Relaxed surfaces of KCa4Hg2TlC16 (C2/m)

Miller indices refer to the conventional cell with roughly a = 36.9 Å, b = 5.0 Å, c = 8.6 Å, beta = 103.3°. A slab's termination, or an adsorbate's site, needn't be the most stable one. Unless it was free, the lattice is the bulk crystal's, which may come from another functional.

A (910) slab (128 C, 32 Ca, 16 Hg, 8 K and 8 Tl atoms), relaxed in r2SCAN+rVV10 with the first 71 atoms held:
192
Lattice="8.5771 0 0 4.3193 28.6237 0 0 0 27.9565" pbc="T T F"
Ca 5.422 6.367 11.816
Tl 4.315 3.297 11.953
C 3.609 14.438 11.969
C 7.902 14.445 11.969
C 9.333 14.431 11.952
C 5.044 14.451 11.985
C 11.454 22.534 12.144
C 10.027 22.545 12.158
C 5.745 22.563 12.18
C 7.171 22.561 12.178
Hg 5.694 0.403 12.308
Ca 4.555 10.079 12.475
Ca 8.861 26.008 12.509
C 2.896 13.475 12.743
C 10.049 13.458 12.722
C 5.757 13.488 12.759
C 7.184 13.483 12.754
Ca 2.515 0.902 12.928
C 3.595 21.577 12.935
C 9.314 21.592 12.944
C 5.03 21.59 12.951
C 7.883 21.605 12.961
Hg 2.83 7.459 13.171
K 4.319 17.052 13.235
Hg 5.809 26.644 13.299
Ca 1.804 4.578 13.542
C 3.609 12.513 13.519
C 5.044 12.526 13.535
C 7.902 12.512 13.526
C 9.333 12.498 13.509
C 5.743 20.629 13.727
C 7.167 20.645 13.748
C 10.032 20.62 13.717
C 11.459 20.616 13.712
Ca 8.355 8.096 13.961
Ca 4.084 24.025 13.995
Hg 7.203 5.077 14.162
C 2.893 11.541 14.29
C 10.045 11.543 14.293
C 5.761 11.57 14.326
C 7.189 11.559 14.313
Tl 8.581 2.183 14.517
C 3.595 19.653 14.486
C 5.03 19.666 14.502
C 7.883 19.672 14.519
C 9.314 19.658 14.502
Ca 11.794 27.737 14.655
K 8.608 15.123 14.789
Ca 5.422 2.51 14.923
C 3.609 10.581 15.076
C 5.044 10.594 15.093
C 7.902 10.588 15.076
C 9.333 10.574 15.059
Tl 8.635 28.064 15.061
C 2.877 18.676 15.252
C 5.745 18.705 15.288
C 7.171 18.703 15.285
C 10.027 18.687 15.265
Hg 10.013 25.169 15.416
Ca 4.555 6.222 15.583
Ca 8.861 22.151 15.617
C 1.471 9.601 15.83
C 2.896 9.618 15.851
C 5.757 9.63 15.867
C 7.184 9.626 15.861
C 3.595 17.72 16.043
Ca 6.835 25.669 16.036
C 5.03 17.733 16.059
C 7.883 17.748 16.069
C 9.314 17.735 16.052
Hg 2.83 3.602 16.279
Ca 7.822 1.075 7.78
Ca 7.679 6.726 8.424
Tl 8.813 9.916 8.378
Hg 6.942 12.28 8.485
C 12.177 27.497 8.466
K 8.604 22.185 8.626
C 4.985 27.559 8.57
Hg 2.015 0.837 8.713
K 4.323 22.115 8.746
Tl 4.418 6.22 8.75
Ca 5.358 9.64 8.782
C 7.15 19.615 8.759
C 10.079 19.618 8.765
C 5.837 19.671 8.817
C 11.391 19.672 8.823
C 9.301 27.673 8.801
C 7.918 27.705 8.911
Hg 6.303 3.888 8.95
C 11.456 26.404 9.028
C 7.905 18.455 9.104
C 9.324 18.458 9.11
C 10.01 26.484 9.141
C 5.736 26.484 9.161
C 3.611 18.567 9.259
C 5.041 18.566 9.258
C 7.174 26.538 9.258
Ca 4.763 1.265 9.516
Ca 2.117 3.939 9.611
Ca 4.305 13.574 9.609
C 7.183 17.388 9.711
C 10.046 17.392 9.717
C 12.163 25.377 9.738
Hg 2.718 10.931 9.762
C 2.901 17.44 9.773
C 5.752 17.438 9.77
C 5.029 25.406 9.776
C 7.877 25.449 9.839
C 9.313 25.428 9.803
Ca 2.079 7.972 10.239
C 3.614 16.38 10.42
C 5.04 16.379 10.42
C 7.904 16.356 10.401
C 9.326 16.356 10.401
C 10.029 24.416 10.535
C 11.457 24.423 10.54
C 5.739 24.436 10.562
C 7.161 24.439 10.572
Ca 12.55 27.73 11.002
Hg 7.245 8.783 11.089
Ca 8.544 11.625 11.154
C 2.887 15.38 11.157
C 5.767 15.386 11.164
C 7.187 15.392 11.172
C 10.044 15.383 11.161
C 3.597 23.481 11.347
C 9.312 23.481 11.346
Tl 8.598 5.94 11.365
C 5.024 23.492 11.363
C 7.883 23.493 11.362
Ca 7.513 2.899 11.616
K 8.569 19.072 11.71
K 4.29 13.106 16.323
Ca 1.852 0.717 16.56
C 9.327 8.663 16.635
C 3.61 8.693 16.67
C 5.04 8.706 16.685
C 7.903 8.676 16.655
Hg 5.875 22.837 16.678
C 2.883 16.77 16.84
C 10.042 16.771 16.841
Ca 8.328 4.376 16.934
C 5.743 16.785 16.855
C 7.162 16.797 16.871
Ca 4.098 20.304 17.004
Hg 7.276 1.234 17.266
C 1.467 7.73 17.441
C 7.183 7.744 17.469
C 2.888 7.751 17.468
C 5.76 7.772 17.496
C 3.603 15.81 17.615
C 5.024 15.813 17.619
C 7.889 15.79 17.601
C 9.313 15.78 17.59
Ca 11.84 24.012 17.793
Tl 4.334 27.115 17.916
Ca 9.705 27.339 18.06
C 9.332 6.768 18.224
C 10.027 14.725 18.247
C 3.604 6.784 18.257
C 5.044 6.794 18.267
C 7.894 6.774 18.252
C 7.177 14.731 18.25
C 2.882 14.779 18.309
C 5.745 14.782 18.31
Hg 9.999 21.333 18.301
Tl 8.709 24.218 18.259
Ca 8.852 18.453 18.497
C 7.886 13.602 18.764
C 9.318 13.601 18.766
Ca 4.728 2.463 18.891
C 1.461 5.745 18.918
C 2.888 5.746 18.926
C 3.604 13.719 18.924
C 5.024 13.719 18.922
C 5.756 5.775 18.974
C 7.189 5.751 18.967
K 8.607 10.054 19.248
C 7.089 12.499 19.205
C 10.115 12.498 19.211
C 2.852 12.559 19.274
C 5.776 12.558 19.267
Ca 7.046 21.788 19.288
Hg 7.015 28.617 19.313
C 0.724 4.637 19.421
C 7.933 4.614 19.43
C 3.659 4.662 19.416
K 4.311 9.988 19.429
Hg 5.76 18.946 19.361
C 4.989 4.715 19.505
Ca 0.404 2.361 19.781
Ca 6.336 25.658 19.758
